Relaxed surfaces of Pd2MgGa (Fm-3m)

Miller indices refer to the conventional cell with roughly a = 6.1 Å. A slab's termination, or an adsorbate's site, needn't be the most stable one. Unless it was free, the lattice is the bulk crystal's, which may come from another functional.

A (110) slab (4 Ga, 4 Mg and 8 Pd atoms), relaxed in RPBE:
16
Lattice="4.4739 0 0 0 6.327 0 0 0 21.0308" pbc="T T F"
Mg 0 3.164 7.008
Ga 0 0 7.134
Pd 2.237 1.505 7.293
Pd 2.237 4.822 7.293
Ga 2.237 3.164 9.344
Pd 0 1.585 9.417
Pd 0 4.742 9.417
Mg 2.237 0 9.455
Pd 2.237 1.578 11.614
Mg 0 3.164 11.576
Pd 2.237 4.749 11.614
Ga 0 0 11.687
Pd 0 1.659 13.738
Pd 0 4.669 13.738
Ga 2.237 3.164 13.897
Mg 2.237 0 14.023

A (110) slab with C added as an adsorbate (1 C, 8 Ga, 8 Mg and 16 Pd atoms), relaxed in RPBE with the first 16 atoms held:
33
Lattice="4.4739 6.327 0 -4.4739 6.327 0 0 0 21.0308" pbc="T T F"
Mg 0 3.164 5.758
Mg 0 9.491 5.758
Ga 0 0 5.884
Ga 0 6.327 5.884
Pd -2.237 4.822 6.043
Pd 2.237 4.822 6.043
Pd -2.237 7.832 6.043
Pd 2.237 7.832 6.043
Ga -2.237 3.164 8.094
Ga 2.237 3.164 8.094
Pd 0 1.585 8.167
Pd 0 4.742 8.167
Mg -2.237 6.327 8.205
Mg 2.237 6.327 8.205
Pd 0 7.912 8.167
Pd 0 11.069 8.167
Mg 0.001 3.198 10.332
Mg 0.001 9.456 10.332
Pd -2.271 4.742 10.366
Pd 2.272 4.741 10.366
Ga 0.001 6.327 10.397
Pd -2.271 7.912 10.366
Pd 2.272 7.913 10.366
Ga 0 0 10.471
Pd 0.002 4.801 12.468
Pd 0.002 7.853 12.468
Ga -2.235 3.163 12.647
Ga -2.235 9.491 12.647
Pd 0.002 1.958 12.672
C -4.472 6.327 12.743
Pd 0.002 10.696 12.672
Mg -2.229 6.327 12.823
Mg 2.233 6.327 12.822

A (110) slab with C added as an adsorbate (1 C, 8 Ga, 8 Mg and 16 Pd atoms), relaxed in RPBE with the first 16 atoms held:
33
Lattice="4.4739 6.327 0 -4.4739 6.327 0 0 0 21.0308" pbc="T T F"
Mg 0 3.164 5.758
Mg 0 9.491 5.758
Ga 0 0 5.884
Ga 0 6.327 5.884
Pd -2.237 4.822 6.043
Pd 2.237 4.822 6.043
Pd -2.237 7.832 6.043
Pd 2.237 7.832 6.043
Ga -2.237 3.164 8.094
Ga 2.237 3.164 8.094
Pd 0 1.585 8.167
Pd 0 4.742 8.167
Mg -2.237 6.327 8.205
Mg 2.237 6.327 8.205
Pd 0 7.912 8.167
Pd 0 11.069 8.167
Ga 0 6.4 10.338
Mg 0 9.491 10.323
Ga 0 12.581 10.338
Mg 0 3.164 10.43
Pd -2.223 4.746 10.374
Pd 2.223 4.746 10.374
Pd -2.25 7.908 10.374
Pd 2.25 7.908 10.374
Pd 0 1.24 12.488
Pd 0 5.087 12.488
Pd 0 8.014 12.495
Pd 0 10.967 12.495
Ga -2.212 3.164 12.678
Ga 2.212 3.164 12.678
C 0 3.164 12.927
Mg -2.237 6.327 12.864
Mg 2.237 6.327 12.864

A (110) slab (8 Ga, 8 Mg and 16 Pd atoms), relaxed in RPBE with the first 16 atoms held:
32
Lattice="4.4739 6.327 0 -4.4739 6.327 0 0 0 21.0308" pbc="T T F"
Mg 0 3.164 5.758
Mg 0 9.491 5.758
Ga 0 0 5.884
Ga 0 6.327 5.884
Pd -2.237 4.822 6.043
Pd 2.237 4.822 6.043
Pd -2.237 7.832 6.043
Pd 2.237 7.832 6.043
Ga -2.237 3.164 8.094
Ga 2.237 3.164 8.094
Pd 0 1.585 8.167
Pd 0 4.742 8.167
Mg -2.237 6.327 8.205
Mg 2.237 6.327 8.205
Pd 0 7.912 8.167
Pd 0 11.069 8.167
Mg 0.001 3.17 10.333
Mg 0.001 9.484 10.333
Ga 0 0 10.448
Pd -2.243 4.751 10.363
Pd 2.245 4.751 10.362
Ga 0.001 6.327 10.432
Pd -2.243 7.903 10.363
Pd 2.245 7.903 10.362
Pd 0.002 1.679 12.494
Pd 0.002 4.69 12.49
Pd 0.002 7.964 12.49
Pd 0.002 10.975 12.494
Ga -2.235 3.163 12.656
Ga -2.235 9.491 12.656
Mg -2.252 6.327 12.767
Mg 2.256 6.327 12.766

A (110) slab with CH3 added as an adsorbate (1 C, 8 Ga, 3 H, 8 Mg and 16 Pd atoms), relaxed in RPBE with the first 16 atoms held:
36
Lattice="4.4739 6.327 0 -4.4739 6.327 0 0 0 21.0308" pbc="T T F"
Mg 0 3.164 5.758
Mg 0 9.491 5.758
Ga 0 0 5.884
Ga 0 6.327 5.884
Pd -2.237 4.822 6.043
Pd 2.237 4.822 6.043
Pd -2.237 7.832 6.043
Pd 2.237 7.832 6.043
Ga -2.237 3.164 8.094
Ga 2.237 3.164 8.094
Pd 0 1.585 8.167
Pd 0 4.742 8.167
Mg -2.237 6.327 8.205
Mg 2.237 6.327 8.205
Pd 0 7.912 8.167
Pd 0 11.069 8.167
Pd 2.189 4.76 10.344
Mg -0.015 9.495 10.3
Mg -0.037 3.136 10.364
Pd -2.276 4.783 10.389
Ga 4.452 6.338 10.405
Pd -2.26 7.912 10.357
Pd 2.243 7.891 10.394
Ga -0.039 6.328 10.452
Pd -0.084 11.009 12.442
Ga 2.172 3.199 12.549
Pd -0.097 4.647 12.497
Pd -0.076 8.038 12.472
Pd -0.13 1.482 12.624
Ga 2.157 9.485 12.617
Mg 2.076 6.315 12.751
Mg -2.303 6.377 12.802
C -3.814 7.176 14.631
H -2.732 7.127 14.881
H -4.287 6.281 15.054
H 0.296 1.735 15.167

A (110) slab with CH3 added as an adsorbate (1 C, 8 Ga, 3 H, 8 Mg and 16 Pd atoms), relaxed in RPBE with the first 16 atoms held:
36
Lattice="4.4739 6.327 0 -4.4739 6.327 0 0 0 21.0308" pbc="T T F"
Mg 0 3.164 5.758
Mg 0 9.491 5.758
Ga 0 0 5.884
Ga 0 6.327 5.884
Pd -2.237 4.822 6.043
Pd 2.237 4.822 6.043
Pd -2.237 7.832 6.043
Pd 2.237 7.832 6.043
Ga -2.237 3.164 8.094
Ga 2.237 3.164 8.094
Pd 0 1.585 8.167
Pd 0 4.742 8.167
Mg -2.237 6.327 8.205
Mg 2.237 6.327 8.205
Pd 0 7.912 8.167
Pd 0 11.069 8.167
Mg 0.014 3.163 10.322
Pd -2.237 4.743 10.318
Pd 2.237 7.911 10.318
Mg -0.015 9.49 10.322
Ga 0 0 10.39
Pd 2.236 4.727 10.442
Ga 0 6.327 10.39
Pd -2.238 7.927 10.442
Pd -0.035 1.623 12.446
Pd -0.035 4.704 12.446
Pd 0.032 7.953 12.446
Pd 0.032 11.028 12.446
Ga 2.234 9.49 12.569
Mg -2.24 6.318 12.725
Mg 2.234 6.336 12.724
Ga 2.235 3.165 12.897
C -2.227 9.494 14.97
H 1.218 3.113 15.346
H 2.727 4.087 15.329
H -1.65 8.633 15.331
